Relaxed structures from a DFT study of these cases:
- an O vacancy with added 2 H near the interface of amorphous Al2O3 on amorphous InGaZnO4
- an O vacancy near the interface of amorphous Al2O3 on amorphous InGaZnO4

They can include metastable forms and reference structures, such as a clean host or a free molecule. Learned potentials proposed many of the starting structures, and made any amorphous part.

A periodic cell (Al52Ga20H2In20O157Zn20, charge +2), relaxed in r2SCAN:
271
Lattice="11 0 0 0 11 0 0 0 25.6374" pbc="T T T"
O 7.498 9.406 0.115
O 0.558 10.077 0.179
In 2.463 3.879 0.425
In 9.486 9.647 0.516
O 5.739 7.067 0.626
Zn 3.452 0.578 0.742
Zn 6.441 10.77 0.809
Ga 5.602 5.171 1.045
In 3.65 7.478 1.049
O 5.744 3.109 1.111
O 1.477 7.79 1.147
O 3.762 5.332 1.23
O 9.003 3.931 1.335
In 0.139 6.235 1.389
Zn 10.711 3.062 1.549
O 10.945 1.15 1.556
O 3.429 9.801 1.556
O 2.9 2.212 1.687
O 9.153 6.614 1.926
Zn 1.551 9.62 1.875
O 0.85 4.442 2.306
O 8.883 10.374 2.395
O 5.705 0.258 2.455
Ga 5.967 2.104 2.588
H 9.174 7.307 2.617
Zn 8.29 5.053 2.788
O 6.328 5.382 2.838
Ga 10.367 0.246 3.042
O 4.312 7.642 3.082
O 7.591 1.824 3.368
Ga 2.881 2.093 3.501
O 0.539 9.808 3.516
In 4.277 9.834 3.519
O 0.93 6.784 3.698
H 9.37 8.164 3.699
O 4.708 2.639 3.875
Ga 1.288 4.875 4.049
O 2.973 0.385 4.089
Zn 4.951 4.659 4.064
In 7.423 10.788 4.071
Zn 2.836 7.136 4.244
O 9.302 4.454 4.332
In 6.064 7.237 4.299
Ga 10.798 8.168 4.253
O 6.059 9.3 4.426
O 10.328 1.294 4.523
Zn 8.83 2.626 4.49
O 1.714 3.022 4.558
O 3.161 5.223 4.576
O 2.95 8.843 5.123
Zn 1.712 10.343 5.072
O 7.85 6.913 5.246
O 6.194 4.111 5.539
O 8.756 10.031 5.518
Ga 5.526 2.387 5.643
O 6.553 0.909 5.78
Zn 0.136 3.024 5.859
O 0.808 4.976 5.923
In 8.294 5.036 6.047
O 5.021 6.777 6.121
O 10.842 8.323 6.088
In 9.84 0.484 6.483
In 2.733 4.113 6.462
O 3.958 2.306 6.626
O 9.323 2.634 6.556
In 8.689 8.249 6.711
O 0.919 10.83 6.781
Zn 0.333 6.543 6.908
In 3.91 8.297 6.941
Zn 2.548 1.002 7.274
O 4.196 10.409 7.282
O 1.332 2.678 7.394
Zn 5.658 5.46 7.447
O 9.465 6.321 7.462
In 6.368 10.851 7.591
O 1.85 7.624 7.661
Ga 0.812 9.215 7.79
O 7.406 4.505 7.857
O 7.063 8.87 7.865
O 4.026 4.508 8.036
O 8.484 0.455 8.096
In 8.09 2.576 8.419
O 6.071 1.893 8.521
Ga 4.398 2.735 8.6
O 10.145 9.075 8.662
Zn 8.54 5.539 9.089
O 4.234 8.353 9.061
O 3.316 1.196 9.154
In 0.373 3.096 9.227
Ga 3.905 10.245 9.172
O 5.951 6.161 9.325
O 1.975 9.764 9.275
O 10.988 1.101 9.614
O 9.442 3.773 9.562
Zn 2.318 7.659 9.624
In 6.318 8.205 9.713
O 5.697 10.452 9.804
In 9.365 10.912 9.96
O 1.949 3.959 10.111
Zn 1.664 0.399 10.225
Ga 10.05 7.911 10.175
O 8.373 7.088 10.263
O 4.664 3.418 10.412
Ga 4.77 5.299 10.418
O 0.556 6.929 10.396
Zn 6.113 1.289 10.518
O 8.055 1.498 10.528
O 3.264 6.429 10.801
Ga 3.049 2.959 11.312
O 9.807 9.394 11.318
In 1.385 5.391 11.65
O 2.183 1.406 11.738
In 9.124 2.797 11.743
O 3.369 9.38 11.844
O 5.905 8.537 11.948
Zn 7.58 6.296 11.998
Ga 4.258 7.547 12.003
O 10.944 3.714 12.066
O 5.496 5.968 12.073
O 5.193 1.275 12.211
O 8.143 4.532 12.395
Zn 4.989 10.371 12.374
O 2.94 4.218 12.61
O 10.137 1.129 12.8
Ga 0.961 1.282 13.101
Ga 9.815 8.936 13.106
O 8.309 7.766 13.214
Ga 2.281 9.119 13.338
O 0.558 8.243 13.415
Zn 4.419 4.953 13.489
O 3.271 7.347 13.514
Ga 5.936 2.047 13.676
O 7.8 2.188 13.742
O 0.643 5.559 13.662
Al 10.978 3.97 13.833
Ga 6.702 8.464 13.766
O 1.494 10.745 13.936
O 5.904 3.842 14.034
O 6.241 10.218 14.042
Al 7.762 4.075 14.062
O 0.993 2.629 14.329
O 9.493 9.931 14.59
Al 0.66 6.953 14.653
In 9.298 1.055 14.803
O 9.482 3.856 14.814
O 7.474 5.591 15.037
O 3.109 9.239 15.105
O 5.754 7.633 15.217
Al 3.661 7.52 15.332
O 5.316 1.461 15.357
O 4.154 5.713 15.372
O 10.213 7.219 15.596
O 1.988 6.769 15.75
Al 1.934 10.43 15.677
Al 6.172 10.938 15.653
O 3.064 3.409 15.841
Al 5.85 5.696 15.855
Al 9.835 8.96 16.046
Al 1.386 2.538 16.099
Al 2.49 5.06 16.114
Al 8.656 6.479 16.054
O 7.816 0.284 16.218
O 2.22 1.006 16.298
O 10.529 1.878 16.425
Al 4.594 2.765 16.401
O 0.695 4.266 16.42
O 8.204 8.237 16.367
O 0.455 9.653 16.396
Al 9.85 3.582 16.673
O 5.752 4.097 16.791
O 5.533 9.769 16.794
Al 6.522 8.235 16.923
O 8.079 2.773 17.192
O 8.921 5.128 17.195
O 3.974 7.688 17.278
O 6.655 6.404 17.374
Al 7.304 4.276 17.617
O 2.705 10.16 17.69
Al 7.9 1.131 17.766
Al 4.186 9.332 17.832
O 4.278 1.902 17.895
O 2.602 5.229 17.876
Al 2.614 1.037 18.138
O 1.52 2.527 18.116
Al 0.966 9.565 18.11
Al 2.761 6.894 18.323
Al 1.129 4.32 18.473
O 10.257 3.472 18.553
O 1.382 7.932 18.586
O 10.184 9.059 18.593
O 6.487 0.52 18.665
Al 10.879 1.786 18.711
O 6.769 8.509 18.708
O 9.313 0.796 18.766
O 0.841 0.181 18.881
O 0.092 5.724 18.899
Al 7.217 6.794 19.125
O 7.477 4.673 19.334
Al 9.455 5.013 19.272
Al 10.693 7.409 19.293
Al 5.075 1.462 19.422
O 8.936 6.798 19.389
O 4.567 9.337 19.618
Al 9.481 10.282 19.658
Al 6.394 9.957 19.778
O 3.363 0.824 19.87
O 3.508 6.753 19.921
O 1.869 4.262 20.258
O 5.973 6.37 20.324
O 5.922 2.779 20.385
O 0.412 1.902 20.521
O 7.997 10.146 20.525
Al 6.117 4.604 20.7
Al 4.865 7.745 20.707
Al 0.941 0.194 20.761
O 5.577 0.306 20.914
O 2.029 9.755 20.864
Al 2.971 5.452 20.97
O 0.117 7.44 21.019
Al 3.731 10.396 20.953
O 9.743 4.696 21.056
O 10.42 10.351 21.111
Al 1.336 3.044 21.417
O 6.216 8.725 21.46
O 4.385 4.548 21.592
Al 6.48 1.664 21.697
Al 1.687 8.144 21.747
Al 0.161 5.757 21.839
O 3.652 8.309 21.963
O 1.943 6.314 22.107
Al 7.631 9.485 22.107
O 8.189 2.096 22.182
Al 8.739 3.85 22.226
O 7.153 4.698 22.22
O 2.729 2.39 22.355
O 0.954 0.423 22.627
O 0.646 4.062 22.633
O 3.838 10.884 22.775
Al 4.122 3.333 22.856
Al 10.645 10.139 22.863
O 9.095 8.993 22.986
O 5.561 2.285 23.096
O 7.055 10.948 23.116
Al 2.471 0.882 23.274
O 0.814 8.809 23.273
O 10.277 6.033 23.359
O 5.108 6.447 23.52
Al 6.616 5.682 23.597
Al 4.151 7.863 23.574
Al 8.336 1.135 23.72
Al 5.321 10.724 23.719
Al 9.419 7.438 23.828
O 9.244 3.767 23.953
O 7.696 7.021 24.142
Al 10.976 4.321 24.221
O 5.376 9.033 24.235
O 9.846 0.311 24.268
O 4.003 3.405 24.629
O 2.878 8.001 24.748
O 2.181 0.885 24.966
Al 5.598 2.51 24.998
O 6.614 4.583 25.025
Al 1.13 8.418 25.012
O 7.468 1.913 25.056
Al 6.584 8.043 25.111
O 5.148 0.695 25.227
O 0.382 2.788 25.246
O 10.297 7.881 25.311
Al 0.449 0.96 25.425
Ga 8.162 3.6 25.447
O 0.972 5.273 25.355

A periodic cell (Al52Ga20H2In20O157Zn20, charge +4), relaxed in r2SCAN:
271
Lattice="11 0 0 0 11 0 0 0 25.6374" pbc="T T T"
In 9.565 9.771 0.008
O 0.636 10.003 0.081
In 2.64 3.975 0.522
Ga 8.458 4.267 0.546
Zn 6.761 0.421 0.572
Zn 3.557 0.574 0.659
O 5.844 7.389 0.86
O 5.669 3.325 1.149
In 3.678 7.632 1.137
Ga 5.693 5.405 1.181
In 0.182 6.194 1.232
O 1.475 7.781 1.201
O 3.836 5.531 1.284
O 9.171 5.73 1.535
O 3.401 9.811 1.516
O 3.021 2.188 1.675
O 9.051 2.948 1.655
O 0.336 0.927 1.774
Zn 10.982 2.883 1.755
Zn 1.523 9.655 1.883
O 8.988 10.158 2.036
O 5.655 0.487 2.095
O 1.061 4.435 2.181
H 8.267 9.655 2.464
Ga 5.671 2.248 2.582
Ga 10.342 0.073 3.04
O 6.271 5.524 2.98
O 4.429 7.908 3.224
In 4.671 10.018 3.211
Ga 2.763 1.985 3.468
Zn 8.656 2.791 3.508
Zn 9.175 5.847 3.496
O 0.179 6.492 3.572
O 0.479 9.691 3.568
O 6.663 9.466 3.832
O 6.944 2.062 3.931
O 4.463 2.714 3.944
Ga 1.22 4.799 4.005
O 3.149 0.26 4.056
Zn 4.947 4.679 4.087
In 6.333 7.38 4.093
O 9.549 1.131 4.238
O 1.395 2.831 4.36
O 3.051 5.095 4.528
Ga 0.546 8.026 4.509
O 9.427 4.174 4.588
Zn 3.426 6.955 4.554
In 7.687 0.101 4.697
O 8.131 6.766 4.971
O 2.298 8.379 5.091
Zn 1.897 10.303 5.061
Ga 5.552 2.328 5.554
Zn 10.848 2.907 5.725
O 6.055 4.152 5.672
O 0.786 4.856 5.894
O 5.01 6.869 5.898
O 8.897 10.055 6.005
O 6.345 0.766 6.093
In 8.178 4.849 6.098
O 10.796 8.055 6.148
In 2.625 3.899 6.405
O 3.952 2.192 6.587
O 1.001 10.601 6.76
In 8.732 8.146 6.855
Zn 0.263 6.306 7.014
O 9.547 2.354 7.085
Zn 2.62 0.789 7.224
O 1.297 2.445 7.212
In 3.913 8.073 7.171
In 9.956 0.272 7.337
Zn 5.563 5.242 7.399
O 4.061 10.159 7.372
O 9.352 6.146 7.47
O 1.873 7.376 7.73
Ga 0.838 8.967 7.725
O 6.893 8.662 7.794
O 7.36 4.343 7.92
In 6.281 10.725 7.882
O 3.877 4.422 7.975
Ga 4.277 2.635 8.55
O 10.135 8.899 8.545
O 8.261 0.264 8.618
O 5.942 1.829 8.645
In 7.975 2.463 8.624
In 0.2 2.993 8.907
O 3.232 1.054 9.113
Zn 8.465 5.454 9.143
O 5.815 6.045 9.206
O 4.2 8.209 9.241
O 10.79 0.924 9.341
O 1.867 9.588 9.308
Ga 3.783 10.074 9.378
O 9.413 3.766 9.679
Zn 2.143 7.546 9.729
In 6.308 8.061 9.733
O 5.591 10.375 9.94
Zn 1.505 0.348 10.019
O 1.65 3.899 10.021
O 8.258 7.07 10.244
Ga 9.937 7.947 10.167
Ga 4.63 5.232 10.347
O 4.458 3.357 10.36
O 0.373 6.87 10.413
In 9.217 0.184 10.603
Zn 5.894 1.38 10.592
O 7.826 1.763 10.748
O 3.124 6.315 10.83
Ga 2.811 2.965 11.2
O 9.7 9.345 11.378
O 1.998 1.372 11.526
In 1.186 5.314 11.648
O 3.412 9.346 11.712
In 9.103 3.044 11.779
O 5.401 5.881 11.983
Zn 7.475 6.38 12.049
Ga 4.226 7.466 11.955
O 5.927 8.414 12.006
O 5.099 1.221 12.303
O 10.956 3.644 12.306
Zn 5.052 10.298 12.344
O 10.026 1.011 12.486
O 8.108 4.677 12.488
O 2.793 4.132 12.589
Ga 0.838 1.272 12.915
Ga 9.819 8.928 13.199
Ga 2.307 9.124 13.225
O 8.326 7.758 13.313
Zn 4.331 4.833 13.43
O 0.573 8.285 13.391
O 3.243 7.386 13.476
Ga 5.941 2.028 13.684
O 0.583 5.63 13.662
O 1.537 10.777 13.74
O 7.815 2.214 13.755
Ga 6.716 8.468 13.83
O 5.874 3.831 14.021
O 6.295 10.231 14.041
Al 0.061 4.008 14.105
Al 7.721 4.098 14.109
O 0.777 2.37 14.346
Al 0.684 7.025 14.65
O 9.55 10.003 14.659
In 9.322 1.11 14.8
O 9.418 3.838 14.863
O 3.173 9.309 15.01
O 7.454 5.609 15.081
O 5.729 7.636 15.235
O 4.127 5.729 15.296
Al 3.665 7.568 15.286
O 5.342 1.474 15.381
Al 1.982 10.525 15.454
O 10.265 7.309 15.639
Al 6.209 10.959 15.653
O 3.083 3.414 15.757
Al 5.808 5.75 15.838
O 2.009 6.825 15.754
Al 1.426 2.527 16.043
O 0.697 4.272 15.988
Al 2.479 5.072 16.031
Al 8.696 6.546 15.98
O 7.834 0.382 16.214
O 2.298 1.016 16.247
Al 9.886 9.041 16.195
O 0.602 9.71 16.249
O 8.189 8.268 16.307
Al 4.622 2.808 16.377
O 10.531 1.908 16.527
Al 9.81 3.619 16.662
O 5.739 4.16 16.772
O 5.596 9.78 16.793
Al 6.549 8.239 16.929
O 8.079 2.907 17.239
O 8.977 5.234 17.191
O 3.982 7.717 17.261
O 6.637 6.415 17.405
Al 7.28 4.436 17.599
Al 7.887 1.244 17.746
O 2.853 10.253 17.747
O 2.526 5.227 17.814
Al 4.263 9.344 17.839
O 4.346 2.017 17.925
Al 1.132 9.666 17.926
O 1.578 2.61 18.003
Al 2.709 1.115 18.084
Al 2.729 6.911 18.245
O 10.13 9.14 18.227
Al 10.898 1.817 18.525
O 10.378 3.586 18.465
O 1.388 8.033 18.482
Al 1.186 4.315 18.622
O 0.896 0.237 18.714
O 6.506 0.591 18.654
O 9.317 0.875 18.702
O 6.78 8.54 18.718
O 0.198 5.817 18.954
Al 9.495 5.113 19.137
Al 7.248 6.828 19.145
Al 10.723 7.536 19.12
O 7.537 4.81 19.327
O 8.997 6.918 19.306
Al 9.472 10.306 19.445
Al 5.176 1.601 19.473
O 4.612 9.388 19.645
Al 6.426 10.033 19.764
O 3.362 0.981 19.876
O 3.465 6.766 19.872
O 1.878 4.189 20.33
O 0.437 1.894 20.379
O 6.008 6.411 20.377
O 6.102 2.856 20.491
O 8.064 10.199 20.466
Al 1.034 0.216 20.555
Al 4.899 7.783 20.683
Al 6.287 4.666 20.813
O 2.156 9.777 20.82
O 10.557 10.248 20.779
O 5.628 0.415 20.907
O 9.841 4.769 20.866
Al 2.981 5.439 20.947
O 0.132 7.682 20.877
Al 3.806 10.57 20.867
Al 1.162 3.015 21.46
Al 0.007 6.006 21.529
O 6.251 8.788 21.46
Al 1.821 8.105 21.619
O 4.412 4.646 21.674
Al 6.689 1.729 21.872
O 1.76 6.216 21.972
O 3.663 8.066 21.99
Al 7.647 9.633 22.068
O 7.349 4.855 22.347
Al 9.133 4.159 22.384
O 0.877 0.364 22.506
O 8.362 2.372 22.467
O 2.59 2.507 22.483
Al 10.826 9.899 22.454
O 0.06 3.611 22.707
O 3.787 10.946 22.663
Al 4.106 3.372 22.872
O 9.953 5.994 22.996
O 9.207 9.163 22.973
O 6.985 0 23.06
O 5.587 2.406 23.105
Al 2.382 0.867 23.207
O 0.917 8.69 23.169
Al 4.159 7.904 23.625
Al 5.254 10.863 23.635
Al 9.446 7.468 23.715
Al 6.815 5.761 23.758
O 5.358 6.68 23.919
Al 8.753 1.989 24.182
O 7.77 7.239 24.169
O 5.253 9.191 24.227
Al 0.14 3.997 24.402
O 9.323 3.76 24.514
H 7.412 10.173 24.454
O 4.087 3.6 24.634
O 9.89 0.726 24.764
O 2.89 7.932 24.782
O 2.229 0.773 24.898
Al 5.628 2.633 25.021
Al 6.401 8.06 24.992
Al 1.188 8.385 24.971
O 5.08 0.849 25.103
O 7.359 1.996 25.222
O 1.057 5.263 25.178
O 10.363 7.823 25.187
O 6.906 4.899 25.342
O 7.473 9.713 25.35
O 0.681 2.72 25.492
Al 0.593 0.898 25.559

A periodic cell (Al52Ga20H2In20O157Zn20, charge +4), relaxed in r2SCAN:
271
Lattice="11 0 0 0 11 0 0 0 25.6374" pbc="T T T"
In 9.54 9.778 0.13
O 0.632 9.992 0.153
In 2.613 3.901 0.481
Ga 8.395 4.107 0.471
Zn 3.664 0.392 0.615
O 5.8 7.246 0.834
Zn 7.137 0.446 0.941
Ga 5.618 5.297 0.979
O 5.782 3.292 1.151
In 0.103 6.15 1.166
In 3.619 7.533 1.219
O 1.424 7.717 1.228
O 3.808 5.415 1.338
O 9.091 5.604 1.467
O 3.324 9.697 1.554
O 3.229 2.134 1.666
O 9.024 2.868 1.663
Zn 10.932 2.915 1.728
O 0.46 1.011 1.818
O 8.752 10.616 1.881
O 5.511 0.369 2.014
Zn 1.455 9.582 1.97
O 1.057 4.414 2.167
Ga 5.31 2.142 2.469
Ga 10.18 0.212 2.882
O 6.152 5.436 2.943
H 6.852 4.812 3.181
O 4.422 7.781 3.28
In 4.539 9.947 3.261
Ga 2.619 1.903 3.385
Zn 9.141 5.791 3.428
Zn 8.429 2.71 3.46
O 0.033 6.435 3.502
O 0.171 9.718 3.462
O 6.726 1.926 3.805
O 2.998 0.22 4.027
O 4.296 2.725 3.957
Ga 1.148 4.827 3.988
Zn 4.678 4.683 4.067
In 6.265 7.453 4.215
O 6.353 9.54 4.245
O 9.525 1.204 4.264
O 1.355 2.81 4.342
Ga 0.337 8.031 4.357
O 9.209 4.114 4.514
O 2.913 5.203 4.616
O 2.101 8.43 4.636
In 7.683 0.071 4.694
O 8.076 6.733 4.878
Zn 3.358 7.105 4.915
Zn 1.66 10.285 4.954
Ga 5.534 2.254 5.455
O 6.015 4.106 5.528
Zn 10.668 2.777 5.583
O 0.603 4.705 5.838
O 5.038 6.841 5.902
O 8.891 10.039 6.033
In 8.125 4.881 6.086
O 10.771 7.99 6.072
O 6.618 0.974 6.228
In 2.5 3.657 6.248
O 3.965 1.956 6.532
O 1.027 10.504 6.762
Zn 0.26 6.232 6.928
In 8.77 8.152 6.885
O 9.577 2.293 7.141
Zn 2.598 0.656 7.249
O 1.261 2.258 7.177
Zn 5.449 4.906 7.248
In 9.979 0.198 7.405
O 9.307 6.148 7.428
O 1.813 7.232 7.668
In 4.862 7.818 7.725
Ga 0.931 8.86 7.671
O 4.31 9.869 7.67
O 3.718 4.206 7.818
O 7.329 4.328 7.905
O 6.919 8.64 7.948
In 6.264 10.809 7.913
Ga 4.211 2.524 8.51
O 10.188 8.879 8.51
In 7.966 2.446 8.586
O 8.271 0.218 8.681
O 5.925 1.858 8.697
In 0.201 2.939 8.843
O 5.453 6.066 8.783
O 3.257 0.924 9.111
Zn 8.497 5.451 9.106
O 1.946 9.444 9.315
O 10.834 0.864 9.368
O 9.43 3.78 9.64
Zn 1.991 7.38 9.604
Ga 3.859 10.005 9.634
O 4.551 8.217 9.836
Zn 1.542 0.233 10.035
O 1.6 3.88 9.997
Ga 9.935 7.966 10.146
In 6.665 8.554 10.127
O 5.758 10.516 10.08
Ga 4.526 5.277 10.167
O 8.232 7.083 10.229
O 4.407 3.393 10.278
O 0.268 6.801 10.409
In 9.235 0.256 10.647
Zn 5.906 1.502 10.664
O 7.845 1.841 10.742
O 3.022 6.295 10.754
Ga 2.797 2.985 11.174
O 9.577 9.346 11.351
O 1.978 1.39 11.486
In 1.166 5.295 11.634
In 9.127 3.112 11.749
O 5.419 5.961 11.731
Ga 4.266 7.579 11.714
O 3.434 9.643 11.694
Zn 7.44 6.4 12.071
O 5.969 8.515 12.168
O 10.988 3.611 12.326
O 5.086 1.352 12.363
O 10.028 1.026 12.509
O 8.181 4.749 12.496
O 2.814 4.163 12.562
Zn 5.035 10.432 12.555
Ga 0.849 1.328 12.903
Ga 9.825 8.958 13.188
Ga 2.332 9.196 13.177
Zn 4.377 4.937 13.301
O 3.353 7.514 13.312
O 8.343 7.785 13.319
O 0.591 8.329 13.328
O 0.532 5.662 13.621
Ga 5.956 2.142 13.729
O 1.534 10.821 13.736
O 7.829 2.279 13.771
Ga 6.776 8.544 13.913
O 5.915 3.96 13.964
Al 0.081 4.034 14.125
Al 7.772 4.158 14.108
O 6.335 10.315 14.112
O 0.8 2.394 14.359
Al 0.675 7.065 14.594
O 9.56 10.035 14.648
In 9.34 1.151 14.805
O 9.442 3.87 14.878
O 3.195 9.352 14.964
O 7.489 5.664 15.078
O 4.159 5.779 15.207
Al 3.703 7.611 15.194
O 5.751 7.683 15.253
O 5.385 1.558 15.418
Al 1.998 10.56 15.446
O 2.049 6.864 15.624
O 10.286 7.357 15.624
Al 6.24 0.038 15.722
O 3.107 3.459 15.759
Al 5.827 5.786 15.808
Al 1.456 2.564 16.048
O 0.73 4.315 15.965
Al 2.506 5.125 15.986
Al 8.724 6.588 15.994
O 7.882 0.424 16.245
O 2.327 1.049 16.247
Al 9.905 9.085 16.192
O 0.619 9.747 16.246
O 8.204 8.313 16.302
Al 4.625 2.861 16.412
O 10.55 1.942 16.534
Al 9.821 3.645 16.677
O 5.753 4.21 16.756
O 5.613 9.819 16.813
Al 6.564 8.269 16.945
O 9.004 5.268 17.19
O 3.994 7.74 17.243
O 8.092 2.948 17.252
O 6.669 6.443 17.401
Al 7.296 4.486 17.593
O 2.87 10.277 17.735
Al 7.926 1.288 17.779
O 2.542 5.281 17.772
Al 4.274 9.36 17.844
O 4.357 2.053 17.944
Al 1.148 9.691 17.926
O 1.603 2.642 18.001
Al 2.724 1.134 18.093
O 10.163 9.173 18.242
Al 2.769 6.942 18.262
Al 10.931 1.847 18.545
O 10.403 3.613 18.469
O 1.418 8.056 18.473
O 6.53 0.618 18.649
Al 1.219 4.355 18.612
O 0.922 0.258 18.727
O 9.351 0.911 18.736
O 6.804 8.562 18.723
O 0.221 5.844 18.922
Al 9.526 5.145 19.139
Al 10.756 7.557 19.13
Al 7.272 6.853 19.156
O 7.559 4.838 19.323
O 9.024 6.946 19.307
Al 5.195 1.617 19.478
Al 9.508 10.335 19.475
O 4.628 9.398 19.648
Al 6.446 10.05 19.768
O 3.378 0.991 19.882
O 3.492 6.778 19.884
O 1.917 4.216 20.321
O 0.481 1.914 20.385
O 6.03 6.429 20.383
O 6.121 2.866 20.485
O 8.084 10.214 20.47
Al 1.066 0.228 20.579
Al 4.916 7.798 20.708
Al 6.309 4.673 20.797
O 2.184 9.788 20.832
O 10.58 10.274 20.824
O 5.647 0.428 20.894
O 9.871 4.804 20.868
O 0.168 7.684 20.884
Al 3.834 10.583 20.879
Al 3.006 5.463 20.971
Al 1.223 3.029 21.457
O 6.267 8.808 21.465
Al 0.026 6.024 21.576
O 4.44 4.662 21.684
Al 1.829 8.133 21.653
Al 6.703 1.72 21.87
O 1.782 6.227 22.005
O 3.673 8.067 22.017
Al 7.67 9.643 22.076
O 7.39 4.845 22.302
O 8.394 2.342 22.435
Al 9.154 4.131 22.358
O 0.934 0.395 22.517
O 2.64 2.528 22.507
Al 10.832 9.958 22.52
O 0.091 3.62 22.68
O 3.839 10.951 22.673
Al 4.159 3.397 22.898
O 9.971 6.005 23.03
O 9.215 9.156 22.972
O 7.001 0.011 23.053
O 5.659 2.463 23.11
Al 2.443 0.878 23.231
O 0.926 8.725 23.207
Al 6.814 5.744 23.695
Al 9.431 7.48 23.736
Al 4.142 7.857 23.661
Al 5.296 10.813 23.676
O 5.336 6.616 23.893
Al 8.782 1.907 24.138
O 7.755 7.201 24.165
O 5.243 9.139 24.251
Al 0.147 3.972 24.377
O 9.346 3.69 24.483
H 7.384 10.136 24.537
O 9.962 0.681 24.71
O 4.134 3.588 24.667
O 2.878 7.877 24.83
O 2.272 0.734 24.925
Al 5.696 2.557 25.009
Al 6.409 8.032 25.024
Al 1.181 8.385 25.012
O 5.12 0.841 25.077
O 6.882 4.794 25.226
O 1.054 5.236 25.159
O 10.34 7.829 25.221
O 7.438 1.935 25.259
O 7.459 9.621 25.382
O 0.725 2.706 25.479
Al 0.638 0.869 25.579
